Relaxed structures: Fd-3m LaRh2(100) on C2221 Y3TaO7(010)

2 cells of LaRh2(100) on 1 of Y3TaO7(010), with [010] along [001]; the film is strained by −2.3% and −2.7% in the plane and +3.3% along its normal. The learned potential PET-MAD placed the film on the substrate, for up to three pairs of terminations. DFT then relaxed up to 6 Å on each side of the interface, with the rest of the substrate held and the rest of the film rigid, and the same atoms of each slab alone.

The interface (14 La, 56 O, 28 Rh, 8 Ta and 24 Y atoms), relaxed in r2SCAN+rVV10:
130
Lattice="7.4245 0 0 0 7.4513 0 0 0 50.4" pbc="T T F"
O 1.857 7.445 7.275
Y 1.898 1.614 8.554
Y 1.816 5.825 8.557
O 1.857 3.72 9.302
O 3.884 1.573 9.602
O 7.311 1.581 9.562
O 3.827 5.861 9.567
O 7.254 5.867 9.61
O 1.857 7.448 10.178
Ta 3.769 0.025 10.741
Ta 7.372 7.423 10.741
Y 0.109 3.518 10.824
Y 3.6 3.925 10.829
O 5.569 7.449 11.51
O 5.569 3.727 11.919
O 0.178 1.525 12.115
O 3.531 5.932 12.12
O 3.42 1.295 12.202
O 1.853 3.727 12.182
O 0.297 6.171 12.211
Y 5.521 1.727 13.217
Y 5.618 5.725 13.216
Y 1.804 1.944 13.583
Y 1.91 5.505 13.587
O 5.568 0 14.584
O 1.856 0 14.685
O 3.9 2.202 14.748
O 7.117 2.353 14.701
O 4.02 5.098 14.701
O 7.236 5.249 14.748
O 1.856 3.726 15.332
Y 3.712 0.195 16.036
Ta 0 3.718 16.036
Ta 3.712 3.733 16.036
Y 0 7.256 16.036
O 5.568 3.726 16.741
O 3.524 2.202 17.324
O 0.188 5.249 17.324
O 5.568 0 17.388
O 0.308 2.353 17.371
O 3.405 5.098 17.371
O 1.856 0 17.489
Y 5.622 1.991 18.469
Y 5.515 5.46 18.469
Y 1.91 1.735 18.837
Y 1.802 5.716 18.837
O 5.568 3.726 19.817
O 4.02 1.372 19.935
O 1.856 3.726 19.919
O 7.117 6.079 19.935
O 7.236 1.524 19.982
O 3.9 5.928 19.982
O 1.856 0 20.565
Ta 3.712 0.008 21.27
Y 0 3.531 21.27
Y 3.712 3.921 21.27
Ta 0 7.444 21.27
O 5.568 0 21.974
O 3.405 1.372 22.605
O 0.188 1.524 22.558
O 5.568 3.726 22.621
O 3.524 5.928 22.558
O 0.308 6.079 22.605
O 1.856 3.726 22.722
Y 5.519 1.762 23.631
Y 5.591 5.662 23.739
Y 1.832 2 24.072
Y 1.874 5.449 24.132
O 5.563 0.019 24.942
O 7.164 2.203 25.111
O 3.94 2.226 25.171
O 7.227 5.215 25.244
O 1.829 0.012 25.3
O 3.896 5.265 25.337
O 1.859 3.662 25.753
Y 3.848 0.166 26.299
Y 7.248 0.171 26.348
Ta 7.408 3.654 26.487
Ta 3.687 3.708 26.607
O 5.561 3.852 26.944
O 0.146 1.987 27.633
O 3.538 1.985 27.722
O 5.518 7.162 27.721
O 0.42 4.731 28.004
O 3.319 4.713 28.179
Y 5.821 5.2 28.953
Y 5.143 1.308 29.348
La 1.694 2.816 29.267
O 5.561 3.294 29.906
La 2.436 6.127 30.463
Rh 5.127 6.815 31.436
Rh 3.17 1.171 31.467
Rh 1.722 3.457 31.632
Rh 7.378 5.508 31.573
La 4.777 3.828 32.065
La 0.442 0.661 32.486
Rh 5.242 1.374 33.453
Rh 7.162 3.367 33.511
Rh 3.434 6.951 33.508
Rh 1.619 5.162 33.626
La 2.577 2.386 34.472
La 6.158 6.046 34.468
Rh 7.157 1.437 35.438
Rh 5.275 3.283 35.438
Rh 1.572 7.038 35.444
Rh 3.459 5.169 35.486
La 4.375 0.496 36.442
La 0.663 4.221 36.442
Rh 1.589 1.427 37.426
Rh 3.448 3.291 37.428
Rh 5.301 5.153 37.426
Rh 7.16 7.016 37.428
La 6.229 2.36 38.458
La 2.517 6.086 38.458
Rh 3.434 1.436 39.41
Rh 1.605 3.269 39.418
Rh 7.146 5.162 39.41
Rh 5.317 6.994 39.418
La 0.656 0.491 40.45
La 4.369 4.216 40.45
Rh 5.277 1.399 41.336
Rh 7.181 3.315 41.334
Rh 1.565 5.125 41.336
Rh 3.469 7.041 41.334
La 2.51 2.356 42.753
La 6.223 6.081 42.753
Rh 7.17 1.427 43.133
Rh 5.296 3.282 43.135
Rh 3.458 5.153 43.133
Rh 1.584 7.007 43.135

The strained slab of Fd-3m LaRh2(100) alone (14 La and 28 Rh atoms), relaxed in r2SCAN+rVV10:
42
Lattice="7.4245 0 0 0 7.4513 0 0 0 25.92" pbc="T T F"
La 5.643 1.855 6.601
La 1.939 5.585 6.597
Rh 3.369 1.479 7.743
Rh 1.604 3.326 7.728
Rh 7.094 5.217 7.74
Rh 5.303 7.039 7.732
La 0.658 0.565 8.75
La 4.372 4.29 8.751
Rh 7.094 3.286 9.643
Rh 3.38 7.009 9.65
Rh 5.225 1.43 9.701
Rh 1.514 5.156 9.708
La 2.484 2.396 10.699
La 6.196 6.121 10.7
Rh 7.109 1.442 11.636
Rh 5.252 3.312 11.635
Rh 3.397 5.168 11.639
Rh 1.539 7.038 11.638
La 4.325 0.515 12.629
La 0.613 4.241 12.629
Rh 1.54 1.447 13.613
Rh 3.398 3.31 13.615
Rh 5.252 5.172 13.613
Rh 7.111 7.035 13.615
La 6.18 2.379 14.645
La 2.467 6.105 14.645
Rh 3.385 1.456 15.597
Rh 1.556 3.288 15.605
Rh 7.097 5.181 15.597
Rh 5.268 7.013 15.605
La 0.607 0.51 16.637
La 4.319 4.236 16.637
Rh 5.227 1.418 17.523
Rh 7.132 3.334 17.521
Rh 1.515 5.144 17.523
Rh 3.42 7.06 17.521
La 2.461 2.375 18.94
La 6.173 6.1 18.94
Rh 7.121 1.446 19.32
Rh 5.247 3.301 19.323
Rh 3.409 5.172 19.32
Rh 1.535 7.027 19.323

The interface (14 La, 56 O, 28 Rh, 8 Ta and 24 Y atoms), relaxed in r2SCAN+rVV10:
130
Lattice="7.4245 0 0 0 7.4513 0 0 0 50.4" pbc="T T F"
O 1.857 7.445 7.291
Y 1.898 1.614 8.57
Y 1.816 5.825 8.573
O 1.857 3.72 9.319
O 3.884 1.573 9.618
O 7.311 1.581 9.578
O 3.827 5.861 9.584
O 7.254 5.867 9.626
O 1.857 7.448 10.194
Ta 3.769 0.025 10.757
Y 0.109 3.518 10.84
Y 3.6 3.925 10.845
Ta 7.372 7.423 10.757
O 5.569 7.449 11.526
O 5.569 3.727 11.935
O 0.178 1.525 12.131
O 3.531 5.932 12.136
O 3.42 1.295 12.219
O 1.853 3.727 12.198
O 0.297 6.171 12.228
Y 5.521 1.727 13.233
Y 5.618 5.725 13.232
Y 1.804 1.944 13.599
Y 1.91 5.505 13.604
O 5.568 0 14.6
O 1.856 0 14.702
O 7.117 2.353 14.718
O 4.02 5.098 14.718
O 3.9 2.202 14.765
O 7.236 5.249 14.765
O 1.856 3.726 15.348
Y 3.712 0.195 16.053
Ta 0 3.718 16.053
Ta 3.712 3.733 16.053
Y 0 7.256 16.053
O 5.568 3.726 16.757
O 3.524 2.202 17.341
O 0.188 5.249 17.341
O 5.568 0 17.404
O 0.308 2.353 17.388
O 3.405 5.098 17.388
O 1.856 0 17.505
Y 5.622 1.991 18.485
Y 5.515 5.46 18.485
Y 1.91 1.735 18.853
Y 1.802 5.716 18.853
O 5.568 3.726 19.834
O 1.856 3.726 19.935
O 4.02 1.372 19.951
O 7.236 1.524 19.998
O 3.9 5.928 19.998
O 7.117 6.079 19.951
O 1.856 0 20.582
Ta 3.712 0.008 21.286
Y 0 3.531 21.286
Y 3.712 3.921 21.286
Ta 0 7.444 21.286
O 5.568 0 21.991
O 3.405 1.372 22.621
O 0.188 1.524 22.574
O 5.568 3.726 22.637
O 3.524 5.928 22.574
O 0.308 6.079 22.621
O 1.856 3.726 22.739
Y 5.551 1.766 23.659
Y 5.652 5.673 23.739
Y 1.766 2.006 24.107
Y 1.888 5.45 24.127
O 5.655 0.031 25.014
O 3.907 2.212 25.11
O 7.088 2.517 25.105
O 1.857 0.008 25.32
O 3.997 5.219 25.269
O 7.265 5.245 25.275
O 1.865 3.682 25.807
Y 3.877 0.229 26.327
Ta 3.751 3.682 26.467
Y 7.323 7.202 26.487
Ta 0.044 3.654 26.649
O 5.582 3.789 27.117
O 0.24 1.941 27.62
O 3.676 2.014 27.648
O 5.531 7.313 27.782
O 0.135 5.3 27.909
O 3.232 4.736 27.964
Y 5.176 5.405 28.897
Y 5.793 1.757 29.102
La 2.539 2.845 29.562
Rh 0.202 3.983 29.659
Rh 3.353 0.147 30.049
O 4.778 3.491 30.011
La 0.904 6.529 30.541
Rh 7.396 1.784 31.634
Rh 5.562 7.314 31.569
Rh 3.446 5.733 31.881
Rh 1.541 3.827 32.036
La 5.805 4.175 32.091
La 2.746 1.077 32.741
Rh 7.294 7.364 33.589
Rh 5.445 1.8 33.693
Rh 3.533 3.761 33.788
Rh 1.71 5.654 33.828
La 4.622 6.468 34.63
La 0.662 2.849 34.653
Rh 1.714 0.009 35.674
Rh 3.571 1.873 35.676
Rh 5.426 3.734 35.674
Rh 7.284 5.599 35.676
La 6.355 0.941 36.661
La 2.643 4.667 36.661
Rh 3.57 0.009 37.645
Rh 1.716 1.872 37.647
Rh 7.282 3.735 37.645
Rh 5.428 5.598 37.647
La 4.455 2.761 38.639
La 0.743 6.486 38.639
Rh 5.421 0.008 39.644
Rh 7.29 1.887 39.64
Rh 1.709 3.733 39.644
Rh 3.578 5.613 39.64
La 2.555 0.858 40.597
La 6.268 4.583 40.597
Rh 5.39 1.84 41.53
Rh 3.542 3.711 41.524
Rh 1.677 5.566 41.53
Rh 7.255 7.436 41.524
La 0.702 2.717 42.809
La 4.415 6.442 42.809
Rh 3.283 1.639 43.102
Rh 6.995 5.364 43.102

The strained slab of Fd-3m LaRh2(100) alone (14 La and 28 Rh atoms), relaxed in r2SCAN+rVV10:
42
Lattice="7.4245 0 0 0 7.4513 0 0 0 26.88" pbc="T T F"
La 1.887 1.909 6.49
Rh 0.127 3.56 6.962
Rh 3.38 0.376 7.327
La 5.008 3.328 8.447
La 0.434 6.178 8.36
Rh 7.361 1.888 9.045
Rh 3.578 5.708 9.045
Rh 5.424 0.053 9.071
Rh 1.735 3.775 9.076
La 2.647 1.035 10.1
Rh 7.347 0.043 10.995
Rh 5.451 1.88 11.002
Rh 3.61 3.761 10.998
Rh 1.776 5.659 11.005
La 4.773 6.335 11.738
La 0.61 3.059 11.776
Rh 1.773 0.035 12.941
Rh 3.631 1.9 12.944
Rh 5.486 3.761 12.941
Rh 7.343 5.626 12.944
La 6.415 0.968 13.928
La 2.703 4.693 13.928
Rh 3.629 0.036 14.912
Rh 1.776 1.898 14.914
Rh 7.341 3.761 14.912
Rh 5.488 5.624 14.914
La 4.515 2.787 15.906
La 0.802 6.513 15.906
Rh 5.481 0.034 16.912
Rh 7.35 1.913 16.907
Rh 1.768 3.76 16.912
Rh 3.638 5.639 16.907
La 2.615 0.884 17.864
La 6.327 4.61 17.864
Rh 7.314 0.011 18.791
Rh 5.449 1.866 18.797
Rh 3.602 3.737 18.791
Rh 1.737 5.592 18.797
La 0.762 2.743 20.076
La 4.474 6.469 20.076
Rh 3.342 1.665 20.37
Rh 7.054 5.391 20.37

The interface (14 La, 56 O, 28 Rh, 8 Ta and 24 Y atoms), relaxed in r2SCAN+rVV10:
130
Lattice="7.4245 0 0 0 7.4513 0 0 0 50.4" pbc="T T F"
O 1.857 7.445 6.899
Y 1.898 1.614 8.178
Y 1.816 5.825 8.181
O 1.857 3.72 8.927
O 3.884 1.573 9.226
O 7.311 1.581 9.186
O 3.827 5.861 9.192
O 7.254 5.867 9.234
O 1.857 7.448 9.803
Ta 3.769 0.025 10.365
Y 0.109 3.518 10.448
Ta 7.372 7.423 10.365
Y 3.6 3.925 10.454
O 5.569 7.449 11.134
O 5.569 3.727 11.543
O 0.178 1.525 11.739
O 3.531 5.932 11.744
O 3.42 1.295 11.826
O 1.853 3.727 11.806
O 0.297 6.171 11.836
Y 5.521 1.727 12.841
Y 5.618 5.725 12.84
Y 1.804 1.944 13.207
Y 1.91 5.505 13.212
O 5.568 0 14.208
O 1.856 0 14.31
O 7.117 2.353 14.326
O 4.02 5.098 14.326
O 3.9 2.202 14.373
O 7.236 5.249 14.373
O 1.856 3.726 14.956
Y 3.712 0.195 15.661
Ta 0 3.718 15.661
Ta 3.712 3.733 15.661
Y 0 7.256 15.661
O 5.568 3.726 16.365
O 3.524 2.202 16.949
O 0.188 5.249 16.949
O 5.568 0 17.012
O 0.308 2.353 16.996
O 3.405 5.098 16.996
O 1.856 0 17.113
Y 5.622 1.991 18.093
Y 5.515 5.46 18.093
Y 1.91 1.735 18.462
Y 1.802 5.716 18.462
O 5.568 3.726 19.442
O 1.856 3.726 19.543
O 4.02 1.372 19.559
O 7.236 1.524 19.606
O 3.9 5.928 19.606
O 7.117 6.079 19.559
O 1.856 0 20.19
Ta 3.712 0.008 20.894
Y 0 3.531 20.894
Y 3.712 3.921 20.894
Ta 0 7.444 20.894
O 5.568 0 21.599
O 3.405 1.372 22.229
O 0.188 1.524 22.182
O 5.568 3.726 22.245
O 3.524 5.928 22.182
O 0.308 6.079 22.229
O 1.856 3.726 22.347
Y 5.526 1.782 23.294
Y 5.621 5.662 23.338
Y 1.805 2.012 23.716
Y 1.907 5.436 23.722
O 5.639 0.019 24.624
O 7.126 2.498 24.68
O 3.915 2.227 24.788
O 7.25 5.227 24.82
O 3.991 5.158 24.88
O 1.846 7.447 24.926
O 1.874 3.714 25.482
Y 3.855 0.196 25.911
Y 7.331 7.158 26.049
Ta 0.038 3.654 26.199
Ta 3.676 3.744 26.281
O 5.58 3.697 26.795
O 3.611 2.044 27.336
O 0.166 2.052 27.275
O 0.115 5.272 27.392
O 5.522 7.317 27.361
O 3.522 5.097 27.589
Y 5.605 1.851 28.309
Y 5.585 5.424 28.498
O 5.667 3.564 29.667
La 2.893 0.023 30.947
Rh 5.49 0.401 30.909
Rh 4.086 2.767 30.927
Rh 0.316 6.39 30.884
Rh 2.13 4.481 30.987
La 6.939 3.451 31.549
Rh 2.198 2.484 32.718
Rh 0.272 0.725 32.755
Rh 3.986 4.524 32.824
Rh 5.938 6.164 32.798
La 4.868 1.575 33.614
La 1.32 5.419 33.686
Rh 2.166 0.672 34.655
Rh 0.295 2.547 34.725
Rh 5.897 4.361 34.678
Rh 4.06 6.317 34.732
La 3.092 3.481 35.648
La 6.801 7.22 35.658
Rh 4.014 0.718 36.669
Rh 5.872 2.582 36.67
Rh 0.301 4.444 36.669
Rh 2.16 6.307 36.67
La 1.231 1.649 37.655
La 4.943 5.375 37.655
Rh 5.876 0.716 38.65
Rh 2.164 4.441 38.65
Rh 4.014 2.578 38.657
Rh 0.301 6.303 38.657
La 6.799 3.51 39.59
La 3.087 7.235 39.59
Rh 2.15 2.579 40.647
Rh 5.862 6.305 40.647
Rh 0.31 0.714 40.651
Rh 4.023 4.44 40.651
La 4.942 1.644 41.508
La 1.23 5.369 41.508
Rh 2.208 0.691 42.542
Rh 5.921 4.417 42.542
Rh 0.26 2.604 42.551
Rh 3.973 6.329 42.551
La 3.088 3.502 43.466
La 6.8 7.227 43.466

The strained slab of Fd-3m LaRh2(100) alone (14 La and 28 Rh atoms), relaxed in r2SCAN+rVV10:
42
Lattice="7.4245 0 0 0 7.4513 0 0 0 25.6" pbc="T T F"
Rh 5.91 0.648 6.577
Rh 4.087 2.53 6.58
Rh 2.198 4.373 6.577
Rh 0.374 6.256 6.58
La 6.85 3.453 6.892
La 3.138 7.179 6.892
Rh 0.386 0.696 8.348
Rh 2.183 2.484 8.348
Rh 4.098 4.422 8.348
Rh 5.895 6.21 8.348
La 4.997 1.588 9.266
La 1.285 5.314 9.266
Rh 2.231 0.636 10.265
Rh 0.342 2.54 10.27
Rh 5.944 4.362 10.265
Rh 4.054 6.266 10.27
La 3.143 3.452 11.235
La 6.855 7.178 11.235
Rh 4.069 0.659 12.254
Rh 5.927 2.523 12.255
Rh 0.356 4.385 12.254
Rh 2.215 6.248 12.255
La 1.286 1.59 13.239
La 4.998 5.316 13.239
Rh 5.931 0.656 14.235
Rh 4.069 2.518 14.242
Rh 2.219 4.382 14.235
Rh 0.356 6.244 14.242
La 6.854 3.451 15.175
La 3.142 7.176 15.175
Rh 0.365 0.655 16.236
Rh 2.205 2.52 16.232
Rh 4.078 4.381 16.236
Rh 5.917 6.246 16.232
La 4.997 1.585 17.093
La 1.284 5.31 17.093
Rh 2.264 0.632 18.127
Rh 0.315 2.545 18.136
Rh 5.976 4.358 18.127
Rh 4.027 6.27 18.136
La 3.143 3.443 19.051
La 6.855 7.168 19.051
